Relaxed surfaces of RbCB5 (P4/m)

Miller indices refer to the conventional cell with roughly a = 8.2 Å, c = 4.2 Å. A slab's termination, or an adsorbate's site, needn't be the most stable one. Unless it was free, the lattice is the bulk crystal's, which may come from another functional.

A (221) slab (100 B, 20 C and 20 Rb atoms), relaxed in r2SCAN+rVV10:
140
Lattice="11.6764 0 0 5.8382 10.3125 0 0 0 26.6553" pbc="T T F"
Rb 11.569 7.166 7.324
Rb 8.676 2.033 7.509
Rb 3.053 1.912 7.7
Rb 5.898 7.098 7.931
B 11.627 1.104 8.052
B 14.492 6.174 8.13
B 5.872 0.994 8.333
B 8.058 4.846 8.309
C 9.565 4.925 8.258
B 8.873 6.245 8.295
B 6.788 10.246 8.307
B 16.486 10.241 8.309
B 3.786 4.991 8.404
B 13.501 5 8.395
B 12.517 9.921 8.376
C 11.017 9.979 8.354
B 11.624 2.624 8.915
B 10.732 4.129 8.916
B 5.848 2.548 9.025
B 6.755 4.045 9.018
C 12.469 4.079 8.987
B 14.515 7.695 8.997
B 8.884 7.798 8.951
C 13.69 9.128 9.041
B 15.397 9.207 9.005
B 7.97 9.306 8.975
B 9.757 9.3 8.988
B 4.961 4.035 9.066
B 11.668 4.67 10.345
C 9.661 8.334 10.347
B 10.75 3.131 10.358
B 12.519 3.126 10.373
B 13.651 8.215 10.445
B 7.976 8.286 10.412
B 8.83 9.822 10.415
B 14.524 9.767 10.395
C 5.058 3.105 10.457
B 6.743 3.054 10.455
B 5.842 4.599 10.469
B 15.402 8.215 10.461
Rb 5.834 0.214 11.042
Rb 8.762 5.354 11.03
Rb 11.678 0.208 11.061
Rb 14.592 5.368 11.074
B 2.121 2.462 11.346
B 11.665 6.134 11.307
B 10.779 7.65 11.306
B 2.998 0.942 11.392
B 8.669 0.915 11.379
C 7.848 2.387 11.448
B 9.539 2.426 11.385
B 3.865 2.471 11.362
B 4.996 7.553 11.447
B 6.76 7.557 11.442
C 12.461 7.608 11.357
B 5.858 6.037 11.462
B 11.663 8.177 12.743
B 7.8 1.434 12.843
B 9.55 1.426 12.848
B 2.123 1.477 12.82
C 3.821 1.515 12.757
B 2.999 2.992 12.81
B 8.67 2.964 12.812
B 10.762 6.651 12.758
B 12.525 6.655 12.768
C 5.066 6.595 12.857
B 6.746 6.565 12.893
B 5.857 8.089 12.879
Rb 5.838 3.702 13.328
Rb 11.676 3.702 13.328
Rb 8.757 8.858 13.328
Rb 14.595 8.858 13.328
B 4.931 0.84 13.762
C 6.611 0.81 13.798
B 3.007 4.44 13.843
B 8.677 4.413 13.846
B 9.553 5.928 13.836
B 3.876 5.971 13.812
B 13.803 5.978 13.808
B 11.658 9.627 13.776
B 10.828 0.749 13.887
B 0.914 0.753 13.897
C 7.855 5.889 13.898
B 5.852 9.539 13.912
B 5.818 1.368 15.193
C 3.829 5.017 15.207
B 10.754 10.159 15.213
B 12.518 10.163 15.208
B 11.687 1.27 15.348
B 7.811 4.934 15.294
B 9.556 4.942 15.309
B 13.813 4.979 15.27
B 8.678 6.462 15.263
B 14.684 6.489 15.276
B 6.735 10.067 15.349
C 16.73 10.109 15.299
Rb 8.761 2.036 15.581
Rb 2.914 2.05 15.625
Rb 5.842 7.19 15.614
Rb 11.675 7.196 15.594
B 5.835 2.805 16.187
B 4.934 4.35 16.201
C 6.618 4.299 16.198
B 8.684 7.895 16.241
B 9.539 9.43 16.244
B 13.788 9.502 16.194
B 15.54 9.502 16.211
B 11.685 2.735 16.311
B 10.834 4.278 16.282
B 12.603 4.273 16.297
B 14.667 7.95 16.261
C 7.854 9.382 16.308
B 4.921 3.359 17.637
B 6.715 3.369 17.59
B 5.829 4.857 17.63
C 15.501 8.589 17.615
C 10.884 3.326 17.668
B 12.62 3.275 17.74
B 11.729 4.78 17.741
B 7.757 8.417 17.668
B 9.545 8.411 17.68
B 13.794 8.509 17.65
B 8.63 9.919 17.704
B 14.676 10.022 17.658
B 7.89 2.414 18.251
B 9.852 2.404 18.26
B 3.618 2.558 18.347
B 5.804 6.41 18.322
B 10.726 7.471 18.348
B 12.705 7.475 18.347
C 6.498 7.737 18.301
B 4.997 7.796 18.279
B 2.803 1.159 18.36
C 2.112 2.479 18.397
B 8.86 1.23 18.526
B 11.726 6.3 18.603
Rb 5.778 0.306 18.724
Rb 8.624 5.493 18.955
Rb 14.676 5.371 19.146
Rb 11.783 0.238 19.332

A (100) slab (80 B, 16 C and 16 Rb atoms), relaxed in r2SCAN+rVV10:
112
Lattice="8.2565 0 0 0 8.5007 0 0 0 32.4129" pbc="T T F"
Rb 7.778 0 7.467
Rb 4.598 4.25 7.544
C 6.277 2.13 8.847
C 6.277 6.37 8.847
B 1.983 2.132 8.948
B 1.983 6.369 8.948
B 1.945 0.837 9.944
B 3.326 2.123 9.91
B 3.326 6.378 9.91
B 1.945 7.664 9.944
B 6.233 0.877 9.95
C 0.792 2.128 9.999
B 5.033 2.129 9.986
B 7.448 2.127 10.021
B 1.933 3.415 9.958
B 6.253 3.376 9.956
B 1.933 5.086 9.958
B 6.253 5.125 9.956
C 0.792 6.373 9.999
B 5.033 6.372 9.986
B 7.448 6.374 10.021
B 6.233 7.624 9.95
B 1.998 2.122 11.121
B 1.998 6.379 11.121
B 6.247 2.126 11.252
B 6.247 6.375 11.252
Rb 4.154 0 12.058
Rb 8.194 0 12.079
Rb 4.156 4.25 12.062
Rb 8.196 4.25 12.081
B 1.996 2.123 12.922
B 1.996 6.378 12.922
B 6.213 2.125 13.006
B 6.213 6.376 13.006
B 1.995 0.876 14.163
B 6.234 0.88 14.238
B 0.746 2.125 14.16
B 3.23 2.125 14.177
C 7.373 2.125 14.244
B 1.995 3.374 14.161
B 6.233 3.37 14.238
B 1.995 5.127 14.161
B 6.233 5.131 14.238
B 0.746 6.376 14.16
B 3.23 6.376 14.177
C 7.373 6.376 14.244
B 1.995 7.625 14.163
B 6.234 7.62 14.238
B 4.979 2.125 14.252
B 4.979 6.376 14.252
C 1.971 2.125 15.3
C 1.971 6.376 15.3
B 6.228 2.125 15.479
B 6.228 6.376 15.479
Rb 0 0 16.207
Rb 4.128 0 16.207
Rb 0 4.25 16.206
Rb 4.128 4.25 16.206
B 2.028 2.125 16.934
B 2.028 6.375 16.934
C 6.285 2.125 17.113
C 6.285 6.376 17.113
B 2.023 0.881 18.175
C 0.883 2.126 18.169
B 3.278 2.125 18.161
B 5.026 2.126 18.236
B 2.023 3.37 18.175
B 6.261 3.374 18.25
B 2.023 5.131 18.175
B 6.261 5.127 18.25
C 0.883 6.375 18.169
B 3.278 6.375 18.161
B 5.026 6.375 18.236
B 2.023 7.62 18.175
B 6.261 0.877 18.251
B 7.511 2.126 18.253
B 7.511 6.375 18.253
B 6.261 7.624 18.251
B 2.043 2.126 19.407
B 2.043 6.375 19.407
B 6.26 2.128 19.491
B 6.26 6.373 19.491
Rb 0.06 0 20.331
Rb 0.062 4.25 20.334
Rb 4.101 0 20.351
Rb 4.102 4.25 20.354
B 2.009 2.125 21.161
B 2.009 6.376 21.161
B 6.258 2.128 21.292
B 6.258 6.372 21.292
B 0.808 2.124 22.392
B 3.223 2.122 22.427
C 7.465 2.122 22.414
B 0.808 6.377 22.392
B 3.223 6.379 22.427
C 7.465 6.378 22.414
B 6.323 0.836 22.455
B 2.004 0.875 22.457
B 4.93 2.128 22.503
B 2.024 3.373 22.463
B 6.311 3.414 22.469
B 2.024 5.128 22.463
B 6.311 5.087 22.469
B 4.93 6.373 22.503
B 2.004 7.626 22.457
B 6.323 7.665 22.455
B 6.274 2.119 23.465
B 6.274 6.382 23.465
C 1.979 2.12 23.566
C 1.979 6.381 23.566
Rb 3.658 0 24.869
Rb 0.479 4.25 24.946

A (221) slab (160 B, 32 C and 32 Rb atoms), relaxed in r2SCAN+rVV10 with the first 80 atoms held:
224
Lattice="11.6764 0 0 5.8382 10.3125 0 0 0 33.8741" pbc="T T F"
B 4.934 0.836 13.746
C 6.613 0.809 13.787
B 3.001 4.436 13.813
B 8.676 4.418 13.838
B 9.552 5.934 13.832
B 3.871 5.966 13.785
B 13.798 5.973 13.775
B 11.661 9.629 13.758
B 0.917 0.749 13.874
B 10.828 0.748 13.875
C 7.855 5.893 13.892
B 5.854 9.537 13.893
B 5.823 1.371 15.169
C 3.821 5.015 15.17
B 13.8 4.974 15.23
B 8.676 6.472 15.249
B 14.677 6.49 15.223
B 10.759 10.159 15.188
B 12.525 10.16 15.186
B 11.692 1.278 15.303
B 7.806 4.942 15.277
B 9.555 4.935 15.287
B 6.743 10.072 15.315
C 16.739 10.099 15.275
Rb 2.919 2.05 15.734
Rb 8.757 2.05 15.734
Rb 5.838 7.206 15.734
Rb 11.676 7.206 15.734
B 5.823 2.821 16.165
B 4.934 4.34 16.153
C 6.613 4.312 16.193
B 8.676 7.922 16.245
B 14.677 7.94 16.219
B 9.552 9.438 16.238
B 13.798 9.477 16.181
B 15.547 9.47 16.191
B 11.692 2.728 16.299
B 10.828 4.251 16.282
B 12.594 4.253 16.28
C 7.855 9.396 16.298
B 4.921 3.35 17.594
B 6.686 3.351 17.592
B 5.823 4.874 17.575
B 13.8 8.477 17.636
C 15.498 8.519 17.576
B 14.677 9.993 17.629
C 10.901 3.29 17.681
B 12.581 3.263 17.721
B 11.692 4.782 17.71
B 7.806 8.445 17.683
B 9.555 8.438 17.693
B 8.676 9.976 17.655
Rb 5.838 0.397 18.14
Rb 11.676 0.397 18.14
Rb 8.757 5.553 18.14
Rb 14.595 5.553 18.14
B 8.839 1.131 18.625
B 3.714 2.629 18.644
B 7.96 2.668 18.587
B 9.709 2.661 18.598
B 5.823 6.324 18.571
B 4.934 7.844 18.559
C 6.613 7.816 18.599
B 2.837 1.113 18.651
C 2.017 2.588 18.704
B 11.692 6.232 18.705
B 10.828 7.755 18.688
B 12.594 7.756 18.686
B 7.962 1.669 20.042
C 9.66 1.71 19.982
B 8.839 3.185 20.036
B 4.921 6.854 20.001
B 6.686 6.855 19.999
B 5.823 8.378 19.981
B 1.968 1.637 20.089
B 3.716 1.629 20.1
B 2.837 3.167 20.061
C 10.901 6.794 20.087
B 12.581 6.766 20.128
B 11.692 8.286 20.116
Rb 11.569 7.166 7.32
Rb 8.677 2.035 7.501
Rb 3.05 1.914 7.709
Rb 5.898 7.096 7.935
B 11.626 1.104 8.048
B 14.492 6.174 8.126
B 5.873 0.995 8.33
B 8.059 4.847 8.306
C 9.565 4.925 8.258
B 8.874 6.246 8.294
C 11.017 9.98 8.349
B 6.787 10.245 8.301
B 16.485 10.242 8.305
B 3.786 4.99 8.399
B 13.499 5 8.388
B 12.517 9.921 8.371
B 11.621 2.623 8.914
B 10.731 4.129 8.915
B 8.884 7.798 8.948
B 5.851 2.549 9.023
B 6.758 4.044 9.016
C 12.467 4.081 8.986
B 14.514 7.696 8.995
C 13.69 9.13 9.04
B 15.396 9.21 9.004
B 7.969 9.304 8.97
B 9.758 9.299 8.984
B 4.962 4.036 9.063
B 11.667 4.67 10.344
C 9.661 8.335 10.344
B 10.75 3.132 10.36
B 12.519 3.126 10.369
B 13.65 8.216 10.443
B 7.976 8.286 10.409
B 8.83 9.822 10.408
B 14.525 9.768 10.396
C 5.059 3.105 10.453
B 6.745 3.056 10.456
B 5.843 4.6 10.466
B 15.403 8.215 10.459
Rb 5.839 0.215 11.033
Rb 8.762 5.354 11.027
Rb 11.676 0.208 11.052
Rb 14.59 5.366 11.059
B 2.123 2.46 11.34
B 11.661 6.135 11.306
B 10.778 7.65 11.305
B 2.999 0.941 11.385
B 8.671 0.919 11.385
B 9.54 2.428 11.393
B 3.866 2.469 11.356
B 4.998 7.554 11.446
B 6.76 7.557 11.441
C 12.459 7.608 11.356
C 7.85 2.39 11.455
B 5.861 6.038 11.461
C 3.823 1.513 12.75
B 11.662 8.177 12.744
B 2.127 1.476 12.814
B 2.999 2.986 12.805
B 8.672 2.966 12.824
B 10.762 6.655 12.762
B 12.521 6.655 12.765
B 7.803 1.436 12.851
B 9.548 1.429 12.86
C 5.065 6.594 12.853
B 6.744 6.567 12.897
B 5.857 8.085 12.883
Rb 5.838 3.702 13.315
Rb 11.674 3.702 13.317
Rb 8.76 8.859 13.316
Rb 14.596 8.858 13.313
Rb 5.84 3.901 20.557
Rb 11.677 3.9 20.559
Rb 8.757 9.057 20.561
Rb 14.593 9.056 20.558
C 0.773 1.009 21.021
B 10.771 1.035 20.977
B 7.966 6.174 21.014
B 9.711 6.166 21.023
B 5.819 9.83 20.991
B 4.994 0.948 21.109
B 6.753 0.948 21.112
B 2.839 4.617 21.069
B 8.843 4.637 21.05
B 3.711 6.127 21.06
C 13.692 6.09 21.124
B 11.69 9.738 21.131
B 0.84 0.048 22.428
B 10.754 0.045 22.433
B 11.654 1.565 22.413
C 9.665 5.213 22.419
B 3.715 5.143 22.534
B 13.648 5.133 22.518
B 7.974 5.174 22.481
B 8.843 6.684 22.489
B 14.515 6.662 22.489
C 10.894 10.307 22.518
B 5.854 1.467 22.568
B 12.575 10.265 22.569
Rb 2.924 2.236 22.815
Rb 8.752 2.248 22.847
Rb 5.838 7.394 22.822
Rb 11.676 7.388 22.841
B 11.671 3.003 23.408
B 10.77 4.547 23.418
C 12.455 4.498 23.421
B 7.95 9.7 23.415
B 9.703 9.699 23.431
B 5.847 2.933 23.53
B 4.995 4.477 23.505
B 6.765 4.471 23.514
B 8.828 8.147 23.478
B 14.522 8.093 23.466
C 13.692 9.58 23.53
B 15.377 9.629 23.466
B 12.553 3.566 24.811
C 9.662 8.786 24.834
C 5.047 3.522 24.889
B 10.757 3.559 24.858
B 11.664 5.054 24.852
B 13.595 8.616 24.89
B 15.384 8.611 24.904
B 7.957 8.705 24.87
B 14.468 10.118 24.927
B 8.839 10.22 24.879
B 6.783 3.474 24.959
B 5.893 4.979 24.96
B 2.052 2.613 25.475
B 4.015 2.603 25.486
B 11.642 6.608 25.544
C 12.336 7.935 25.525
B 10.836 7.994 25.503
B 8.641 1.357 25.58
C 7.95 2.678 25.616
B 9.456 2.756 25.568
B 4.889 7.67 25.573
B 6.868 7.673 25.569
B 3.023 1.429 25.749
B 5.889 6.499 25.826
Rb 11.617 0.506 25.939
Rb 14.465 5.689 26.165
Rb 8.838 5.568 26.373
Rb 5.946 0.437 26.554
